Relaxed structures from a DFT study of C2H4 adsorbed on Si-terminated C54-TiSi2(111)

They can include metastable forms and reference structures, such as a clean host or a free molecule. Learned potentials proposed many of the starting structures, and made any amorphous part.

A slab (C2H4Si48Ti24), relaxed in rev-vdW-DF2 with the first 30 atoms held:
78
Lattice="11.8869 0 0 -3.2621 11.4608 0 0 0 22.5" pbc="T T F"
Si 0.07 2.651 6
Si 6.014 2.651 6
Si 2.945 6.471 6
Si 8.889 6.471 6
Si -0.123 10.292 6
Si 5.82 10.292 6
Si 3.042 1.896 6.934
Si 8.986 1.896 6.934
Si -0.026 5.716 6.934
Si 5.917 5.716 6.934
Si 2.849 9.536 6.934
Si 8.792 9.536 6.934
Ti 5.072 0.384 7.256
Ti 11.016 0.384 7.256
Ti 2.004 4.204 7.256
Ti 7.947 4.204 7.256
Ti -1.065 8.024 7.256
Ti 4.879 8.024 7.256
Ti -0.968 3.448 8.19
Ti 4.975 3.448 8.19
Ti 1.907 7.269 8.19
Ti 7.85 7.269 8.19
Ti -1.162 11.089 8.19
Ti 4.782 11.089 8.19
Si 1.062 1.936 8.512
Si 7.005 1.936 8.512
Si 3.937 5.757 8.512
Si 9.88 5.757 8.512
Si 0.868 9.577 8.512
Si 6.812 9.577 8.512
Si 3.987 1.227 9.446
Si -2.15 8.847 9.449
Si 9.937 1.206 9.457
Si 0.921 5.033 9.453
Si 6.873 5.024 9.457
Si 3.815 8.852 9.461
Si 2.913 3.465 9.717
Si 8.865 3.451 9.726
Si -0.164 7.275 9.713
Si 5.805 7.272 9.736
Si 8.678 11.097 9.721
Si 2.696 11.088 9.751
Si -0.062 2.707 10.537
Si 5.89 2.669 10.537
Si 2.837 6.507 10.541
Si 5.744 10.343 10.503
Si 8.753 6.518 10.551
Si -0.231 10.386 10.581
Ti 1.971 1.209 11.093
Ti 7.942 1.16 11.147
Ti -1.084 5.003 11.119
Ti 4.874 4.994 11.126
Ti 1.789 8.807 11.074
Ti 7.761 8.836 11.149
Ti 10.907 0.445 11.884
Ti 1.857 4.266 11.89
Ti 7.821 4.269 11.887
Ti -1.21 8.051 11.896
Ti 4.743 8.09 11.894
Ti 4.914 0.442 11.983
Si 3.81 2.76 12.212
Si 0.757 6.548 12.214
Si 9.76 2.741 12.258
Si 6.695 6.57 12.257
Si -2.214 10.417 12.257
Si 3.522 10.338 12.397
Si 0.214 2.607 12.895
Si 6.136 2.683 12.887
Si 3.087 6.437 12.904
Si 9.033 6.415 12.919
Si 0.121 9.944 12.916
Si 5.893 10.304 12.853
H 4.075 0.724 14.101
C 2.581 10.872 14.141
C 1.076 11.107 14.188
H 2.795 9.889 14.597
H 6.416 0.184 14.673
H 0.613 10.805 15.143

A slab (C2H4Si48Ti24), relaxed in rev-vdW-DF2 with the first 30 atoms held:
78
Lattice="11.8869 0 0 -3.2621 11.4608 0 0 0 22.5" pbc="T T F"
Si 0.07 2.651 6
Si 6.014 2.651 6
Si 2.945 6.471 6
Si 8.889 6.471 6
Si -0.123 10.292 6
Si 5.82 10.292 6
Si 3.042 1.896 6.934
Si 8.986 1.896 6.934
Si -0.026 5.716 6.934
Si 5.917 5.716 6.934
Si 2.849 9.536 6.934
Si 8.792 9.536 6.934
Ti 5.072 0.384 7.256
Ti 11.016 0.384 7.256
Ti 2.004 4.204 7.256
Ti 7.947 4.204 7.256
Ti -1.065 8.024 7.256
Ti 4.879 8.024 7.256
Ti -0.968 3.448 8.19
Ti 4.975 3.448 8.19
Ti 1.907 7.269 8.19
Ti 7.85 7.269 8.19
Ti -1.162 11.089 8.19
Ti 4.782 11.089 8.19
Si 1.062 1.936 8.512
Si 7.005 1.936 8.512
Si 3.937 5.757 8.512
Si 9.88 5.757 8.512
Si 0.868 9.577 8.512
Si 6.812 9.577 8.512
Si 9.931 1.227 9.446
Si 3.794 8.847 9.449
Si 3.994 1.205 9.457
Si 0.929 5.023 9.457
Si 6.864 5.033 9.453
Si -2.129 8.852 9.461
Si 2.921 3.45 9.726
Si 8.856 3.465 9.717
Si -0.138 7.272 9.736
Si 5.78 7.275 9.713
Si 2.735 11.097 9.721
Si 8.64 11.088 9.751
Si -0.053 2.669 10.537
Si 5.881 2.707 10.537
Si 8.781 6.507 10.541
Si -0.199 10.342 10.503
Si 2.809 6.517 10.55
Si 5.713 10.387 10.581
Ti 1.999 1.16 11.146
Ti 7.914 1.208 11.093
Ti -1.07 4.993 11.125
Ti 4.859 5.002 11.119
Ti 1.817 8.836 11.149
Ti 7.732 8.807 11.075
Ti 4.964 0.445 11.884
Ti 1.877 4.269 11.887
Ti 7.801 4.265 11.89
Ti -1.2 8.089 11.894
Ti 4.734 8.05 11.896
Ti 10.858 0.442 11.982
Si 9.753 2.76 12.212
Si 6.7 6.547 12.213
Si 3.817 2.74 12.258
Si 0.751 6.569 12.257
Si 3.73 10.417 12.257
Si -2.422 10.338 12.398
Si 6.158 2.606 12.895
Si 0.193 2.682 12.888
Si 3.089 6.416 12.919
Si 9.03 6.436 12.904
Si 6.064 9.943 12.917
Si -0.052 10.303 12.853
H 10.016 0.725 14.098
C 8.523 10.874 14.14
C 7.018 11.108 14.188
H 8.738 9.893 14.598
H 0.47 0.187 14.671
H 6.556 10.808 15.143

A slab (C2H4Si48Ti24), relaxed in rev-vdW-DF2 with the first 30 atoms held:
78
Lattice="11.8869 0 0 -3.2621 11.4608 0 0 0 22.5" pbc="T T F"
Si 0.07 2.651 6
Si 6.014 2.651 6
Si 2.945 6.471 6
Si 8.889 6.471 6
Si -0.123 10.292 6
Si 5.82 10.292 6
Si 3.042 1.896 6.934
Si 8.986 1.896 6.934
Si -0.026 5.716 6.934
Si 5.917 5.716 6.934
Si 2.849 9.536 6.934
Si 8.792 9.536 6.934
Ti 5.072 0.384 7.256
Ti 11.016 0.384 7.256
Ti 2.004 4.204 7.256
Ti 7.947 4.204 7.256
Ti -1.065 8.024 7.256
Ti 4.879 8.024 7.256
Ti -0.968 3.448 8.19
Ti 4.975 3.448 8.19
Ti 1.907 7.269 8.19
Ti 7.85 7.269 8.19
Ti -1.162 11.089 8.19
Ti 4.782 11.089 8.19
Si 1.062 1.936 8.512
Si 7.005 1.936 8.512
Si 3.937 5.757 8.512
Si 9.88 5.757 8.512
Si 0.868 9.577 8.512
Si 6.812 9.577 8.512
Si 3.975 1.216 9.438
Si -2.149 8.846 9.45
Si 9.938 1.201 9.47
Si 0.922 5.03 9.453
Si 6.873 5.024 9.461
Si 3.817 8.852 9.463
Si 8.865 3.444 9.732
Si 2.918 3.463 9.732
Si -0.158 7.268 9.709
Si 5.804 7.275 9.744
Si 8.687 11.103 9.729
Si 2.703 11.086 9.758
Si -0.045 2.707 10.545
Si 5.867 2.656 10.522
Si 2.833 6.508 10.54
Si 8.756 6.522 10.543
Si 5.74 10.332 10.497
Si -0.24 10.374 10.614
Ti 1.994 1.203 11.104
Ti -1.085 5.004 11.12
Ti 4.87 4.994 11.132
Ti 1.791 8.809 11.055
Ti 7.93 1.148 11.165
Ti 7.766 8.843 11.164
Ti 10.929 0.433 11.902
Ti 4.894 0.472 11.925
Ti 1.846 4.279 11.896
Ti 7.831 4.28 11.887
Ti -1.219 8.053 11.868
Ti 4.726 8.103 11.904
Si 0.749 6.575 12.226
Si 9.759 2.729 12.254
Si 3.78 2.759 12.282
Si 6.68 6.577 12.254
Si -2.121 10.421 12.295
Si 3.426 10.293 12.549
Si 5.831 10.356 12.829
Si 0.213 2.608 12.907
Si 6.119 2.717 12.858
Si 3.084 6.43 12.903
Si 9.015 6.435 12.914
Si 0.203 9.855 13.026
H 5.377 0.52 14.09
C 2.471 10.919 14.178
C 1.288 10.054 14.613
H 1.598 9.047 14.941
H 3.272 11.016 14.933
H 0.711 10.524 15.427

A slab (C2H4Si48Ti24), relaxed in rev-vdW-DF2 with the first 30 atoms held:
78
Lattice="11.8869 0 0 -3.2621 11.4608 0 0 0 22.5" pbc="T T F"
Si 0.07 2.651 6
Si 6.014 2.651 6
Si 2.945 6.471 6
Si 8.889 6.471 6
Si -0.123 10.292 6
Si 5.82 10.292 6
Si 3.042 1.896 6.934
Si 8.986 1.896 6.934
Si -0.026 5.716 6.934
Si 5.917 5.716 6.934
Si 2.849 9.536 6.934
Si 8.792 9.536 6.934
Ti 5.072 0.384 7.256
Ti 11.016 0.384 7.256
Ti 2.004 4.204 7.256
Ti 7.947 4.204 7.256
Ti -1.065 8.024 7.256
Ti 4.879 8.024 7.256
Ti -0.968 3.448 8.19
Ti 4.975 3.448 8.19
Ti 1.907 7.269 8.19
Ti 7.85 7.269 8.19
Ti -1.162 11.089 8.19
Ti 4.782 11.089 8.19
Si 1.062 1.936 8.512
Si 7.005 1.936 8.512
Si 3.937 5.757 8.512
Si 9.88 5.757 8.512
Si 0.868 9.577 8.512
Si 6.812 9.577 8.512
Si 3.985 1.199 9.45
Si -2.141 8.867 9.446
Si 3.819 8.855 9.449
Si 9.945 1.209 9.462
Si 0.925 5.035 9.467
Si 6.867 5.025 9.461
Si 8.86 3.446 9.728
Si 2.919 3.454 9.729
Si 5.81 7.279 9.735
Si 2.72 11.09 9.737
Si 8.676 11.098 9.727
Si -0.166 7.284 9.753
Si -0.049 2.717 10.536
Si 5.881 2.682 10.538
Si 2.862 6.516 10.493
Si 8.787 6.543 10.509
Si 5.717 10.34 10.536
Si -0.258 10.335 10.632
Ti 1.972 1.194 11.065
Ti 7.939 1.177 11.132
Ti -1.075 5.011 11.135
Ti 4.86 4.99 11.132
Ti 1.828 8.804 11.095
Ti 7.771 8.835 11.15
Ti 4.878 0.416 11.911
Ti 10.935 0.422 11.908
Ti 7.784 4.234 11.894
Ti 1.855 4.295 11.9
Ti -1.25 8.059 11.942
Ti 4.745 8.116 11.874
Si 3.78 2.73 12.24
Si 9.771 2.73 12.235
Si 6.632 6.559 12.268
Si -2.098 10.42 12.327
Si 3.592 10.393 12.279
Si 0.681 6.581 12.506
Si 3.054 6.474 12.836
Si 0.225 2.611 12.894
Si 6.109 2.58 12.901
Si 8.927 6.368 12.851
Si 5.937 10.284 12.892
Si 0.271 10.033 13.128
C -0.025 7.445 14.149
H -1.139 7.593 14.101
C 0.613 8.767 14.556
H 1.707 8.691 14.679
H 0.044 6.636 14.901
H 0.193 9.142 15.507

A slab (C2H4Si48Ti24), relaxed in rev-vdW-DF2 with the first 30 atoms held:
78
Lattice="11.8869 0 0 -3.2621 11.4608 0 0 0 22.5" pbc="T T F"
Si 0.07 2.651 6
Si 6.014 2.651 6
Si 2.945 6.471 6
Si 8.889 6.471 6
Si -0.123 10.292 6
Si 5.82 10.292 6
Si 3.042 1.896 6.934
Si 8.986 1.896 6.934
Si -0.026 5.716 6.934
Si 5.917 5.716 6.934
Si 2.849 9.536 6.934
Si 8.792 9.536 6.934
Ti 5.072 0.384 7.256
Ti 11.016 0.384 7.256
Ti 2.004 4.204 7.256
Ti 7.947 4.204 7.256
Ti -1.065 8.024 7.256
Ti 4.879 8.024 7.256
Ti -0.968 3.448 8.19
Ti 4.975 3.448 8.19
Ti 1.907 7.269 8.19
Ti 7.85 7.269 8.19
Ti -1.162 11.089 8.19
Ti 4.782 11.089 8.19
Si 1.062 1.936 8.512
Si 7.005 1.936 8.512
Si 3.937 5.757 8.512
Si 9.88 5.757 8.512
Si 0.868 9.577 8.512
Si 6.812 9.577 8.512
Si 0.956 5.024 9.436
Si 3.789 8.868 9.435
Si 3.999 1.206 9.455
Si 9.939 1.206 9.455
Si 6.891 5.024 9.464
Si -2.15 8.837 9.467
Si 2.927 3.448 9.725
Si 8.865 3.451 9.724
Si -0.161 7.252 9.723
Si 5.77 7.274 9.703
Si 2.728 11.101 9.734
Si 8.675 11.093 9.73
Si -0.022 2.682 10.543
Si 5.897 2.71 10.525
Si 2.828 6.528 10.54
Si -0.241 10.338 10.537
Si 5.685 10.35 10.526
Si 8.715 6.524 10.722
Ti -1.041 4.964 11.043
Ti 2.003 1.173 11.131
Ti 7.939 1.199 11.131
Ti 4.866 5.006 11.109
Ti 1.8 8.821 11.114
Ti 7.719 8.849 11.117
Ti 4.694 8.106 11.846
Ti 4.92 0.45 11.897
Ti 10.884 0.432 11.899
Ti 1.87 4.264 11.882
Ti 7.85 4.25 11.95
Ti -1.181 8.086 11.907
Si 9.815 2.738 12.209
Si 0.763 6.542 12.234
Si 3.814 2.756 12.255
Si -2.327 10.367 12.262
Si 3.603 10.403 12.272
Si 6.634 6.588 12.383
Si 0.247 2.577 12.91
Si 6.141 2.592 12.872
Si 3.114 6.399 12.895
Si 0.013 10.245 12.898
Si 5.945 10.228 12.876
Si 9.56 6.167 12.979
H 7.915 4.412 14.048
C 8.302 5.46 14.249
C 7.127 6.438 14.261
H 7.4 7.413 14.691
H 6.261 6.04 14.82
H 8.831 5.316 15.21
